Relaxed structures from a DFT study of the etch step (*O)Si(OH)3 + H2O(g) → *OH + Si(OH)4(g) (H2O breaking the last Si-O back bond; once the site has reacted with 1 H2O) on α-quartz SiO2(0001) with 9.7 geminal silanols per nm²

They can include metastable forms, forms that only their symmetry keeps from distorting, and reference structures, such as a clean host or a free molecule. Many lattices were held, and may come from another functional. Learned potentials proposed many of the starting structures, and made any amorphous part.

A slab (32 H, 86 O and 35 Si atoms), relaxed in r2SCAN+rVV10 with the first 56 atoms held:
153
Lattice="12.8783 0 0 -6.4392 11.153 0 0 0 25" pbc="T T F"
O 4.898 0.035 6
H 0.004 0.703 6.009
O 0.299 1.628 6
H 8.283 2.296 6.009
O 8.578 3.221 6
H 3.683 3.89 6.009
O 3.978 4.815 6
H -0.916 5.483 6.009
O -0.621 6.408 6
H 7.363 7.076 6.009
O 7.658 8.001 6
H 2.764 8.669 6.009
O 3.058 9.595 6
H -1.836 10.263 6.009
H 6.634 0.006 6.192
H 2.035 1.599 6.192
H 10.314 3.192 6.192
H 5.714 4.786 6.192
H 1.115 6.379 6.192
H -3.484 7.972 6.192
H 4.794 9.565 6.192
O 7.541 0.274 6.441
O 2.942 1.867 6.441
O -1.658 3.46 6.441
O 6.621 5.053 6.441
O 2.022 6.647 6.441
O -2.578 8.24 6.441
O 5.701 9.833 6.441
Si 4.106 0.968 7.098
Si -0.493 2.562 7.098
Si 7.786 4.155 7.098
Si 3.187 5.748 7.098
Si -1.413 7.341 7.098
Si 6.866 8.935 7.098
Si 2.267 10.528 7.098
O 9.677 0.513 7.697
O 5.077 2.107 7.697
O 0.478 3.7 7.697
O 8.757 5.293 7.697
O 4.157 6.887 7.697
O -0.442 8.48 7.697
O -5.042 10.073 7.697
O -0.869 1.538 8.291
O 7.41 3.131 8.291
O 2.81 4.724 8.291
O -1.789 6.317 8.291
O 6.49 7.911 8.291
O 1.891 9.504 8.291
O -2.709 11.097 8.291
Si 10.744 0.739 8.89
Si 6.144 2.333 8.89
Si 1.545 3.926 8.89
Si -3.054 5.519 8.89
Si 5.225 7.113 8.89
Si 0.625 8.706 8.89
Si -3.974 10.299 8.89
O 6.612 0.913 9.491
O 2.052 2.526 9.514
O 10.318 4.102 9.477
O 5.706 5.693 9.476
O 1.064 7.287 9.51
O -3.495 8.881 9.481
O 4.796 10.47 9.471
O 10.049 1.563 10.085
O 5.471 3.166 10.097
O 0.847 4.767 10.088
O 9.144 6.369 10.095
O 4.505 7.932 10.074
O -0.056 9.549 10.096
O -4.638 11.147 10.092
Si 1.773 1.478 10.719
Si 10.015 3.06 10.673
Si 5.425 4.663 10.686
Si 0.81 6.249 10.724
Si -3.757 7.867 10.711
Si 4.459 9.43 10.66
Si -0.106 11.04 10.707
O 0.298 1.704 11.339
O 8.537 3.284 11.284
O 3.966 4.855 11.348
O 2.986 9.682 11.266
O 4.89 0.103 11.401
O 7.683 8.131 11.408
O -0.612 6.447 11.474
O 7.459 0.132 11.846
O -1.755 3.264 11.827
O 6.562 4.922 11.81
O 1.978 6.488 11.819
O -2.596 8.103 11.81
O 5.536 9.606 11.84
O 2.888 1.694 11.88
Si 7.886 4.235 12.413
Si 2.352 10.599 12.436
Si 4.21 1.039 12.532
Si -0.426 2.612 12.461
Si 3.27 5.785 12.47
Si 6.901 9.051 12.488
Si -1.344 7.416 12.55
O 9.869 0.538 12.93
O 0.6 3.761 12.941
O 8.992 5.311 12.887
O -5.011 10.252 12.94
O 5.282 2.155 13.021
O 4.353 6.871 12.969
O -0.275 8.497 13.094
O 7.495 3.402 13.739
O 1.986 9.71 13.735
H -5.224 10.746 13.748
O -0.806 1.72 13.759
O 2.82 4.933 13.77
O 6.499 8.172 13.809
O 3.849 0.184 13.855
O -1.886 6.646 13.875
Si 10.798 0.833 14.233
Si 1.518 4.095 14.234
Si -3.019 5.547 14.244
Si 6.28 2.476 14.262
Si 5.258 7.221 14.264
Si 0.759 8.829 14.301
O -2.116 4.308 14.778
O 7.059 1.213 14.913
O 6.035 5.965 14.933
O 5.027 10.694 14.924
O 2.132 2.794 14.966
O 1.492 7.549 14.967
H 6.689 0.328 15.123
H 10.356 3.458 15.062
H 1.056 6.682 15.136
H 4.571 9.854 15.12
H 8.95 1.594 15.234
H 1.569 2.056 15.241
H -0.345 4.84 15.183
O 0.614 5.036 15.227
H 5.631 5.094 15.154
H 7.863 5.907 15.173
O 9.912 1.759 15.255
H 3.364 7.845 15.278
O 4.32 8.052 15.31
O 5.478 3.394 15.356
O 8.812 6.028 15.396
H 7.524 8.481 15.386
O -0.001 9.77 15.399
Si -3.03 11.134 15.379
O 1.774 0.177 15.466
H -0.916 9.516 15.654
H 4.719 2.944 15.762
O -2.612 9.672 15.939
H -3.409 9.077 16.056
H -5.156 10.783 16.091
O -4.897 8.485 16.248
O 4.193 1.099 16.284
H 8.255 7.554 16.337
H 4.597 0.773 17.093

A slab (32 H, 86 O and 35 Si atoms), relaxed in r2SCAN+rVV10 with the first 56 atoms held:
153
Lattice="12.8783 0 0 -6.4392 11.153 0 0 0 25" pbc="T T F"
O 4.898 0.035 6
H 0.004 0.703 6.009
O 0.299 1.628 6
H 8.283 2.296 6.009
O 8.578 3.221 6
H 3.683 3.89 6.009
O 3.978 4.815 6
H -0.916 5.483 6.009
O -0.621 6.408 6
H 7.363 7.076 6.009
O 7.658 8.001 6
H 2.764 8.669 6.009
O 3.058 9.595 6
H -1.836 10.263 6.009
H 6.634 0.006 6.192
H 2.035 1.599 6.192
H 10.314 3.192 6.192
H 5.714 4.786 6.192
H 1.115 6.379 6.192
H -3.484 7.972 6.192
H 4.794 9.565 6.192
O 7.541 0.274 6.441
O 2.942 1.867 6.441
O -1.658 3.46 6.441
O 6.621 5.053 6.441
O 2.022 6.647 6.441
O -2.578 8.24 6.441
O 5.701 9.833 6.441
Si 4.106 0.968 7.098
Si -0.493 2.562 7.098
Si 7.786 4.155 7.098
Si 3.187 5.748 7.098
Si -1.413 7.341 7.098
Si 6.866 8.935 7.098
Si 2.267 10.528 7.098
O 9.677 0.513 7.697
O 5.077 2.107 7.697
O 0.478 3.7 7.697
O 8.757 5.293 7.697
O 4.157 6.887 7.697
O -0.442 8.48 7.697
O -5.042 10.073 7.697
O -0.869 1.538 8.291
O 7.41 3.131 8.291
O 2.81 4.724 8.291
O -1.789 6.317 8.291
O 6.49 7.911 8.291
O 1.891 9.504 8.291
O -2.709 11.097 8.291
Si 10.744 0.739 8.89
Si 6.144 2.333 8.89
Si 1.545 3.926 8.89
Si -3.054 5.519 8.89
Si 5.225 7.113 8.89
Si 0.625 8.706 8.89
Si -3.974 10.299 8.89
O 6.632 0.914 9.477
O 2.05 2.524 9.513
O 10.31 4.101 9.481
O 5.698 5.691 9.482
O 1.073 7.287 9.504
O -3.496 8.88 9.482
O 4.796 10.468 9.464
O 10.052 1.564 10.087
O 5.466 3.158 10.102
O 0.845 4.767 10.087
O 9.149 6.365 10.1
O 4.51 7.936 10.076
O -0.057 9.547 10.095
O -4.634 11.142 10.101
Si 1.758 1.481 10.717
Si 10.012 3.06 10.681
Si 5.412 4.658 10.691
Si 0.807 6.252 10.718
Si -3.764 7.861 10.707
Si 4.459 9.435 10.66
Si -0.098 11.043 10.691
O 4.883 0.125 11.346
O 0.284 1.706 11.333
O 8.534 3.275 11.296
O 2.986 9.689 11.266
O 3.953 4.848 11.353
O -0.626 6.468 11.443
O 7.677 8.116 11.401
O 7.446 0.127 11.85
O -1.755 3.273 11.831
O 6.546 4.901 11.819
O 1.966 6.484 11.823
O -2.616 8.12 11.824
O 5.542 9.624 11.833
O 2.874 1.681 11.882
Si 7.862 4.207 12.431
Si 2.344 10.599 12.439
Si 4.187 0.99 12.518
Si -0.433 2.605 12.469
Si 3.256 5.779 12.48
Si -1.35 7.418 12.541
Si 6.882 9.023 12.487
O 9.845 0.549 12.936
O 8.954 5.29 12.917
O 0.603 3.739 12.958
O 4.34 6.856 12.984
H -4.152 10.236 12.985
O -5.119 10.284 12.989
O 5.223 2.059 13.129
O -0.285 8.499 13.089
O 7.453 3.354 13.738
O 1.979 9.701 13.731
O -2.694 11.128 13.713
O -0.83 1.725 13.765
O 2.803 4.93 13.778
O -1.88 6.619 13.846
O 6.488 8.146 13.786
Si 10.779 0.835 14.241
Si 6.254 2.445 14.323
Si 1.515 4.077 14.257
Si -3.044 5.569 14.254
Si 5.262 7.214 14.27
Si 0.749 8.823 14.3
O -2.178 4.332 14.842
O 6.046 5.966 14.948
O 5.007 10.69 14.912
H -5.286 10.958 14.88
O 7.058 1.212 14.999
O 2.174 2.804 14.99
O 1.48 7.539 14.958
H 10.302 3.471 15.101
H 1.041 6.676 15.139
H 4.566 9.846 15.121
H 6.703 0.313 15.179
H -0.355 4.821 15.208
O 0.603 5.015 15.244
H 5.655 5.09 15.17
H 7.841 6.07 15.156
H 8.936 1.578 15.27
O 9.896 1.759 15.267
H 1.682 2.024 15.299
H 3.37 7.835 15.287
O 4.325 8.041 15.323
Si -3.091 11.022 15.294
O 5.453 3.408 15.379
O 8.798 6.155 15.37
O -0.012 9.763 15.396
O 1.768 0.168 15.542
H -0.941 9.517 15.625
H 4.609 3.033 15.677
O -2.624 9.555 15.782
O 4.197 1.013 16.099
H -3.232 9.013 16.386
H -4.153 7.311 16.645
H 4.699 0.715 16.862
O -4.156 8.105 17.226
H 7.815 8.43 17.218

A slab (28 H, 82 O and 34 Si atoms), relaxed in r2SCAN+rVV10 with the first 56 atoms held:
144
Lattice="12.8783 0 0 -6.4392 11.153 0 0 0 25" pbc="T T F"
O 4.898 0.035 6
H 0.004 0.703 6.009
O 0.299 1.628 6
H 8.283 2.296 6.009
O 8.578 3.221 6
H 3.683 3.89 6.009
O 3.978 4.815 6
H -0.916 5.483 6.009
O -0.621 6.408 6
H 7.363 7.076 6.009
O 7.658 8.001 6
H 2.764 8.669 6.009
O 3.058 9.595 6
H -1.836 10.263 6.009
H 6.634 0.006 6.192
H 2.035 1.599 6.192
H 10.314 3.192 6.192
H 5.714 4.786 6.192
H 1.115 6.379 6.192
H -3.484 7.972 6.192
H 4.794 9.565 6.192
O 7.541 0.274 6.441
O 2.942 1.867 6.441
O -1.658 3.46 6.441
O 6.621 5.053 6.441
O 2.022 6.647 6.441
O -2.578 8.24 6.441
O 5.701 9.833 6.441
Si 4.106 0.968 7.098
Si -0.493 2.562 7.098
Si 7.786 4.155 7.098
Si 3.187 5.748 7.098
Si -1.413 7.341 7.098
Si 6.866 8.935 7.098
Si 2.267 10.528 7.098
O 9.677 0.513 7.697
O 5.077 2.107 7.697
O 0.478 3.7 7.697
O 8.757 5.293 7.697
O 4.157 6.887 7.697
O -0.442 8.48 7.697
O -5.042 10.073 7.697
O -0.869 1.538 8.291
O 7.41 3.131 8.291
O 2.81 4.724 8.291
O -1.789 6.317 8.291
O 6.49 7.911 8.291
O 1.891 9.504 8.291
O -2.709 11.097 8.291
Si 10.744 0.739 8.89
Si 6.144 2.333 8.89
Si 1.545 3.926 8.89
Si -3.054 5.519 8.89
Si 5.225 7.113 8.89
Si 0.625 8.706 8.89
Si -3.974 10.299 8.89
O 6.656 0.914 9.459
O 2.041 2.53 9.542
O 10.296 4.104 9.494
O 5.698 5.689 9.477
O 1.097 7.292 9.499
O -3.499 8.877 9.471
O 4.779 10.468 9.473
O 10.047 1.572 10.087
O 5.477 3.159 10.108
O 0.849 4.769 10.082
O 9.134 6.369 10.093
O 4.517 7.939 10.083
O -0.055 9.542 10.09
O -4.656 11.14 10.083
Si 1.729 1.461 10.726
Si 10.002 3.064 10.697
Si 5.429 4.662 10.694
Si 0.817 6.252 10.703
Si -3.79 7.869 10.7
Si 4.466 9.437 10.678
Si -0.096 11.044 10.665
O 4.868 0.129 11.266
O 0.248 1.683 11.326
O 2.99 9.677 11.301
O 8.542 3.286 11.353
O 3.968 4.856 11.361
O -0.632 6.459 11.391
O 7.667 8.148 11.408
O 7.426 0.116 11.847
O -1.755 3.28 11.838
O 6.562 4.923 11.818
O 1.955 6.473 11.836
O -2.627 8.115 11.801
O 5.55 9.653 11.841
O 2.829 1.626 11.917
Si 4.168 0.933 12.476
Si -0.451 2.581 12.473
Si 7.859 4.23 12.478
Si 3.266 5.788 12.479
Si -1.354 7.411 12.479
Si 6.906 9.086 12.509
Si 2.324 10.596 12.451
O 9.804 0.55 12.969
O 0.622 3.692 12.95
O 8.946 5.298 12.999
O 4.324 6.881 12.995
O -0.281 8.52 12.979
O -5.132 10.369 12.966
O 5.203 2.029 13.056
H -4.25 10.343 13.374
O -2.666 11.058 13.693
O -0.864 1.729 13.781
O 7.378 3.376 13.765
O 2.81 4.929 13.78
O -1.822 6.635 13.812
O 6.494 8.173 13.783
O 1.911 9.712 13.751
H -1.957 10.52 14.076
Si 1.518 4.075 14.236
Si 10.724 0.875 14.276
Si 6.151 2.475 14.29
Si -3.012 5.637 14.301
Si 5.267 7.254 14.268
Si 0.667 8.823 14.25
O -2.133 4.395 14.879
O 6.932 1.267 15.043
O 2.202 2.798 14.988
O 6.013 5.996 14.963
H 10.332 3.534 15.119
H 0.924 6.672 15.131
O 1.299 7.584 15.059
O 4.864 10.766 15.059
H 6.554 0.393 15.239
O 9.851 1.887 15.232
H 1.657 2.034 15.204
H -0.372 4.798 15.181
O 0.592 5 15.217
H 5.588 5.143 15.177
H 4.505 9.864 15.153
H 8.896 1.708 15.278
H 4.275 3.19 15.277
O 5.228 3.375 15.299
H 7.99 6.307 15.316
H 3.372 7.873 15.292
O 4.315 8.104 15.299
O -0.259 9.776 15.251
O 8.953 6.329 15.434
H -0.498 9.388 16.099
